Relaxed structures: Pm-3m ScPt(111) on Fd-3m YPt2(111)

4 cells of ScPt(111) on 3 of YPt2(111), with [1-10] along [1-21]; the film is strained by +0.7% and +0.7% in the plane and −0.4% along its normal. The learned potential PET-MAD placed the film on the substrate, for up to three pairs of terminations. DFT then relaxed up to 6 Å on each side of the interface, with the rest of the substrate held and the rest of the film rigid, and the same atoms of each slab alone.

The interface (64 Pt, 28 Sc and 18 Y atoms), relaxed in r2SCAN+rVV10:
110
Lattice="0 9.348 0 -8.0956 -4.674 0 0 0 38.4" pbc="T T F"
Y -5.391 0 6.67
Y -8.09 4.674 6.67
Y -2.692 4.674 6.67
Pt -5.405 3.107 7.021
Pt -0.008 3.107 7.021
Pt -2.706 7.782 7.021
Y -8.093 1.556 7.807
Y -2.696 1.556 7.807
Y -5.395 6.23 7.807
Pt -8.091 -3.11 9.307
Pt -6.755 -0.775 9.302
Pt -4.05 -0.786 9.301
Pt -1.358 -0.775 9.302
Pt -5.393 1.564 9.307
Pt -6.748 3.888 9.301
Pt -4.057 3.899 9.302
Pt -1.351 3.888 9.301
Pt -2.694 6.238 9.307
Y -5.396 -3.114 11.037
Y -8.094 1.56 11.037
Y -2.697 1.56 11.037
Pt -5.397 0 11.501
Pt 0 0 11.501
Pt -2.699 4.674 11.501
Y -2.699 -1.558 12.052
Y -5.397 3.116 12.052
Y 0 3.116 12.052
Pt -8.063 3.102 13.65
Pt -6.76 -3.884 13.698
Pt -5.366 -1.552 13.719
Pt -6.735 0.751 13.717
Pt -4.04 0.805 13.656
Pt -1.347 0.753 13.706
Pt -2.664 3.127 13.71
Pt -4.059 5.437 13.665
Pt -1.352 5.462 13.706
Y -5.385 3.111 15.316
Y -2.686 7.785 15.33
Y -8.094 -1.564 15.391
Pt -2.725 1.534 15.861
Pt -8.087 1.616 15.86
Pt -5.372 6.186 15.865
Y -8.08 -4.646 16.828
Y -5.424 -0.011 16.816
Y -2.681 4.65 16.829
Pt -2.747 -0.019 17.985
Pt -6.714 2.341 18.033
Pt -4.073 2.349 18.017
Pt -5.403 4.635 18.042
Pt -0.05 4.662 18.034
Pt -4.009 6.98 17.971
Pt -1.338 7.055 17.983
Pt -6.715 -2.287 18.064
Pt -1.315 2.291 18.056
Pt -7.203 -4.135 19.996
Pt -6.314 0.505 19.99
Pt -2.721 3.609 19.996
Pt -2.694 7.78 20.15
Sc -3.759 0.947 20.429
Sc -8.092 2.774 20.426
Sc -4.348 5.636 20.425
Sc -0.013 3.13 20.471
Pt -5.401 3.143 21.622
Pt -5.329 -1.497 21.71
Pt -1.341 0.704 21.703
Pt -1.438 5.489 21.706
Sc -6.778 -3.895 22.523
Sc -6.717 0.778 22.519
Sc -2.701 3.158 22.525
Sc -2.696 -1.544 22.666
Pt -8.09 -1.53 23.411
Pt -3.989 0.863 23.437
Pt -4.128 5.485 23.444
Pt -8.063 3.053 23.453
Sc -5.398 3.133 24.348
Sc -5.415 -1.538 24.4
Sc -1.336 0.807 24.397
Sc -1.346 5.452 24.396
Pt -6.748 -3.879 25.329
Pt -2.7 -1.542 25.329
Pt -6.748 0.795 25.329
Pt -2.7 3.132 25.329
Sc -4.05 0.795 26.273
Sc -0.002 3.132 26.273
Sc -4.05 5.469 26.273
Sc -0.002 7.806 26.273
Pt -5.4 -1.544 27.232
Pt -1.353 0.793 27.232
Pt -5.4 3.13 27.232
Pt -1.353 5.467 27.232
Sc -6.749 -3.884 28.111
Sc -2.701 -1.547 28.111
Sc -6.749 0.79 28.111
Sc -2.701 3.127 28.111
Pt -4.053 0.787 29.083
Pt -0.005 3.124 29.083
Pt -4.053 5.461 29.083
Pt -0.005 7.798 29.083
Sc -5.4 -1.548 30.022
Sc -1.352 0.789 30.022
Sc -5.4 3.126 30.022
Sc -1.352 5.463 30.022
Pt -6.755 -3.888 30.85
Pt -2.707 -1.551 30.85
Pt -6.755 0.786 30.85
Pt -2.707 3.123 30.85
Sc -4.053 0.792 31.751
Sc -0.005 3.129 31.751
Sc -4.053 5.466 31.751
Sc -0.005 7.803 31.751

The strained slab of Pm-3m ScPt(111) alone (28 Pt and 28 Sc atoms), relaxed in r2SCAN+rVV10:
56
Lattice="0 9.348 0 -8.0956 -4.674 0 0 0 25.6" pbc="T T F"
Pt -6.765 -3.893 6.97
Pt -2.717 -1.556 6.97
Pt -6.764 0.781 6.97
Pt -2.717 3.118 6.97
Sc -4.061 0.788 7.441
Sc -0.014 3.126 7.441
Sc -4.062 5.463 7.441
Sc -0.014 7.8 7.441
Pt -5.41 -1.546 8.549
Pt -1.362 0.791 8.549
Pt -5.41 3.128 8.549
Pt -1.362 5.465 8.549
Sc -6.757 -3.879 9.438
Sc -2.709 -1.542 9.438
Sc -6.757 0.795 9.438
Sc -2.709 3.132 9.438
Pt -4.05 0.808 10.339
Pt -0.003 3.145 10.339
Pt -4.051 5.482 10.339
Pt -0.002 7.819 10.339
Sc -5.407 -1.541 11.268
Sc -1.359 0.796 11.268
Sc -5.407 3.133 11.268
Sc -1.359 5.47 11.268
Pt -6.757 -3.881 12.226
Pt -2.709 -1.544 12.226
Pt -6.757 0.793 12.226
Pt -2.709 3.13 12.226
Sc -4.059 0.793 13.169
Sc -0.011 3.13 13.169
Sc -4.059 5.467 13.169
Sc -0.011 7.804 13.169
Pt -5.409 -1.546 14.128
Pt -1.362 0.791 14.128
Pt -5.409 3.128 14.128
Pt -1.362 5.465 14.128
Sc -6.758 -3.886 15.008
Sc -2.71 -1.549 15.008
Sc -6.758 0.788 15.008
Sc -2.71 3.125 15.008
Pt -4.062 0.785 15.979
Pt -0.014 3.122 15.979
Pt -4.062 5.459 15.979
Pt -0.014 7.796 15.979
Sc -5.409 -1.549 16.918
Sc -1.361 0.787 16.918
Sc -5.409 3.125 16.918
Sc -1.361 5.462 16.918
Pt -6.764 -3.89 17.746
Pt -2.716 -1.553 17.746
Pt -6.764 0.784 17.746
Pt -2.716 3.121 17.746
Sc -4.062 0.79 18.647
Sc -0.014 3.127 18.647
Sc -4.062 5.464 18.647
Sc -0.014 7.801 18.647

The interface (64 Pt, 28 Sc and 18 Y atoms), relaxed in r2SCAN+rVV10:
110
Lattice="0 9.348 0 -8.0956 -4.674 0 0 0 38.4" pbc="T T F"
Y -5.391 0 6.732
Y -8.09 4.674 6.732
Y -2.692 4.674 6.732
Pt -5.405 3.107 7.083
Pt -0.008 3.107 7.083
Pt -2.706 7.782 7.083
Y -8.093 1.556 7.869
Y -2.696 1.556 7.869
Y -5.395 6.23 7.869
Pt -8.091 -3.11 9.369
Pt -6.755 -0.775 9.364
Pt -4.05 -0.786 9.363
Pt -1.358 -0.775 9.364
Pt -5.393 1.564 9.369
Pt -6.748 3.888 9.363
Pt -4.057 3.899 9.364
Pt -1.351 3.888 9.363
Pt -2.694 6.238 9.369
Y -5.396 -3.114 11.099
Y -8.094 1.56 11.099
Y -2.697 1.56 11.099
Pt -5.397 0 11.563
Pt 0 0 11.563
Pt -2.699 4.674 11.563
Y -2.699 -1.558 12.114
Y -5.397 3.116 12.114
Y 0 3.116 12.114
Pt -5.392 -1.555 13.716
Pt -4.048 0.808 13.713
Pt -8.088 3.116 13.735
Pt -4.061 5.46 13.653
Pt -6.753 -3.88 13.817
Pt -6.77 0.775 13.754
Pt -1.365 0.783 13.794
Pt -2.711 3.135 13.85
Pt -1.369 5.47 13.781
Y -0.044 2.895 15.39
Y -5.521 3.243 15.367
Y -2.508 7.895 15.482
Pt -5.005 6.361 15.921
Pt -0.001 6.221 15.978
Pt -2.954 1.536 16.061
Y -5.441 0.002 16.308
Y -2.633 4.657 16.557
Y -0.042 9.299 17.5
Pt -6.688 -2.249 17.822
Pt -5.348 4.682 17.936
Pt -6.434 2.259 17.986
Pt -1.337 2.455 18.046
Pt -1.542 6.909 18.11
Pt -7.972 0.05 18.293
Pt -2.766 0.041 18.348
Pt -4.114 -2.277 18.43
Pt -3.892 2.49 18.585
Sc -5.166 0.061 19.475
Sc -3.561 4.857 19.859
Sc -7.858 -2.071 20.103
Sc -7.979 2.159 20.061
Pt -0.991 0.085 20.565
Pt -5.441 2.401 20.972
Pt -5.344 -2.21 21.062
Pt -1.209 4.704 21.144
Sc -2.707 2.163 21.256
Sc -2.667 7.387 21.446
Sc -6.579 4.766 21.676
Sc -6.678 0.106 22.079
Pt -3.885 4.816 22.618
Pt -3.949 0.144 22.718
Pt -8.046 -2.26 22.797
Pt -8.012 2.493 22.769
Sc -1.263 0.129 23.494
Sc -5.223 2.522 23.633
Sc -5.254 -2.272 23.683
Sc -1.332 4.79 23.71
Pt -2.583 2.399 24.443
Pt -2.566 7.157 24.392
Pt -6.705 4.78 24.505
Pt -6.612 0.131 24.704
Sc -7.987 -2.205 25.509
Sc -3.939 0.132 25.509
Sc -7.987 2.469 25.509
Sc -3.939 4.806 25.509
Pt -5.288 -2.205 26.452
Pt -1.24 0.132 26.452
Pt -5.288 2.469 26.452
Pt -1.24 4.806 26.452
Sc -6.641 0.129 27.371
Sc -2.593 2.466 27.371
Sc -6.641 4.803 27.371
Sc -2.593 7.14 27.371
Pt -7.994 -2.209 28.385
Pt -3.946 0.128 28.385
Pt -7.994 2.465 28.385
Pt -3.946 4.802 28.385
Sc -5.296 -2.212 29.241
Sc -1.248 0.125 29.241
Sc -5.296 2.462 29.241
Sc -1.248 4.799 29.241
Pt -6.646 0.123 30.078
Pt -2.598 2.46 30.078
Pt -6.646 4.797 30.078
Pt -2.598 7.134 30.078
Sc -7.995 -2.213 31.258
Sc -3.947 0.124 31.258
Sc -7.995 2.461 31.258
Sc -3.947 4.798 31.258
Pt -5.296 -2.217 31.722
Pt -1.249 0.12 31.722
Pt -5.296 2.457 31.722
Pt -1.249 4.794 31.722

The strained slab of Pm-3m ScPt(111) alone (28 Pt and 28 Sc atoms), relaxed in r2SCAN+rVV10:
56
Lattice="0 9.348 0 -8.0956 -4.674 0 0 0 25.6" pbc="T T F"
Sc -7.975 -2.256 6.911
Sc -3.927 0.08 6.911
Sc -7.975 2.417 6.911
Sc -3.927 4.754 6.911
Pt -5.273 -2.252 7.841
Pt -1.226 0.086 7.841
Pt -5.273 2.422 7.841
Pt -1.226 4.759 7.841
Sc -6.616 0.095 8.668
Sc -2.568 2.433 8.668
Sc -6.616 4.769 8.668
Sc -2.568 7.107 8.668
Pt -7.958 -2.23 9.565
Pt -3.911 0.108 9.565
Pt -7.958 2.444 9.565
Pt -3.911 4.782 9.565
Sc -5.255 -2.223 10.569
Sc -1.207 0.114 10.569
Sc -5.255 2.451 10.569
Sc -1.207 4.788 10.569
Pt -6.613 0.097 11.46
Pt -2.565 2.434 11.46
Pt -6.613 4.771 11.46
Pt -2.565 7.107 11.46
Sc -7.941 -2.205 12.435
Sc -3.893 0.132 12.435
Sc -7.941 2.469 12.435
Sc -3.893 4.806 12.435
Pt -5.242 -2.205 13.378
Pt -1.194 0.132 13.378
Pt -5.242 2.469 13.378
Pt -1.194 4.806 13.378
Sc -6.595 0.128 14.297
Sc -2.547 2.465 14.297
Sc -6.595 4.802 14.297
Sc -2.547 7.139 14.297
Pt -7.948 -2.209 15.311
Pt -3.9 0.128 15.311
Pt -7.948 2.465 15.311
Pt -3.9 4.802 15.311
Sc -5.25 -2.212 16.167
Sc -1.202 0.124 16.167
Sc -5.25 2.462 16.167
Sc -1.202 4.799 16.167
Pt -6.6 0.123 17.004
Pt -2.552 2.46 17.004
Pt -6.6 4.797 17.004
Pt -2.552 7.134 17.004
Sc -7.949 -2.214 18.184
Sc -3.901 0.123 18.184
Sc -7.949 2.46 18.184
Sc -3.901 4.797 18.184
Pt -5.25 -2.217 18.648
Pt -1.203 0.12 18.648
Pt -5.25 2.457 18.648
Pt -1.203 4.794 18.648

The interface (64 Pt, 28 Sc and 18 Y atoms), relaxed in r2SCAN+rVV10:
110
Lattice="0 9.348 0 -8.0956 -4.674 0 0 0 38.4" pbc="T T F"
Pt -6.72 -2.345 6.755
Pt -4.07 -2.347 6.753
Pt -2.699 0.034 6.76
Pt -6.769 2.327 6.753
Pt -4.022 2.329 6.755
Pt -1.372 2.327 6.753
Pt -5.397 4.708 6.76
Pt 0 4.708 6.76
Pt -1.323 7.003 6.755
Y -8.094 -4.671 7.865
Y -5.395 0.002 7.865
Y -2.696 4.676 7.865
Pt -5.398 3.114 8.88
Pt -0.001 3.114 8.88
Pt -2.7 7.788 8.88
Y -8.094 1.558 9.333
Y -2.697 1.558 9.333
Y -5.396 6.232 9.333
Pt -6.746 -0.779 11.033
Pt -4.048 -0.779 11.033
Pt -1.349 -0.779 11.033
Pt -5.397 1.558 11.033
Pt 0 1.558 11.033
Pt -6.746 3.895 11.033
Pt -4.048 3.895 11.033
Pt -1.349 3.895 11.033
Pt -2.699 6.232 11.033
Y -5.397 -3.116 12.686
Y -2.699 1.558 12.686
Y 0 6.232 12.686
Pt -5.395 -0.001 13.233
Pt -8.088 4.669 13.187
Pt -2.695 4.668 13.206
Y -8.089 -1.556 13.717
Y -2.706 -1.544 13.712
Y -5.405 3.105 13.715
Pt -1.372 0.792 15.362
Pt -2.723 3.112 15.397
Pt -1.325 5.416 15.386
Pt -6.718 5.466 15.368
Pt -4.029 5.476 15.387
Pt 0 7.753 15.363
Pt -5.404 -1.564 15.478
Pt -6.739 0.787 15.49
Pt -4.035 0.769 15.479
Y -2.729 7.695 16.945
Y -5.291 3.116 16.955
Y -0.028 3.175 16.965
Pt -2.529 1.679 17.748
Y -8.088 4.659 17.712
Pt -5.362 6.02 17.744
Pt -0.199 6.304 17.747
Y -5.376 -0.006 17.94
Y -2.681 4.67 18.309
Pt -3.932 -2.102 19.724
Pt -7.927 -0.216 19.729
Pt -4.303 2.301 19.73
Sc -1.449 2.249 20.307
Pt -8.08 4.67 20.265
Sc -5.4 4.815 20.308
Sc -1.208 6.957 20.309
Sc -5.388 -0.008 20.885
Pt -2.687 4.664 21.415
Pt -6.776 -2.343 21.585
Pt -2.674 -0.034 21.582
Pt -6.719 2.359 21.59
Sc -4.038 2.399 22.419
Sc -0.052 4.635 22.42
Sc -3.976 6.969 22.416
Sc -8.085 4.671 22.677
Pt -1.416 2.361 23.319
Pt -5.313 4.737 23.3
Pt -1.316 6.94 23.299
Pt -5.388 -0.005 23.521
Sc -6.736 -2.335 24.305
Sc -2.705 -0.011 24.304
Sc -6.729 2.32 24.309
Sc -2.689 4.669 24.307
Pt -8.09 -0.01 25.264
Pt -4.043 2.327 25.264
Pt -8.09 4.664 25.264
Pt -4.043 7.001 25.264
Sc -5.392 -0.01 26.207
Sc -1.344 2.327 26.207
Sc -5.392 4.664 26.207
Sc -1.344 7.001 26.207
Pt -6.742 -2.349 27.166
Pt -2.695 -0.011 27.166
Pt -6.742 2.326 27.166
Pt -2.695 4.662 27.166
Sc -8.091 -0.014 28.046
Sc -4.043 2.323 28.046
Sc -8.091 4.66 28.046
Sc -4.043 6.997 28.046
Pt -5.395 -0.017 29.018
Pt -1.347 2.32 29.018
Pt -5.395 4.657 29.018
Pt -1.347 6.994 29.018
Sc -6.742 -2.352 29.956
Sc -2.695 -0.015 29.956
Sc -6.742 2.322 29.956
Sc -2.695 4.659 29.956
Pt -4.049 2.318 30.784
Pt -0.001 4.655 30.784
Pt -4.049 6.992 30.784
Pt -0.001 9.329 30.784
Sc -5.395 -0.013 31.686
Sc -1.347 2.324 31.686
Sc -5.395 4.662 31.686
Sc -1.347 6.998 31.686
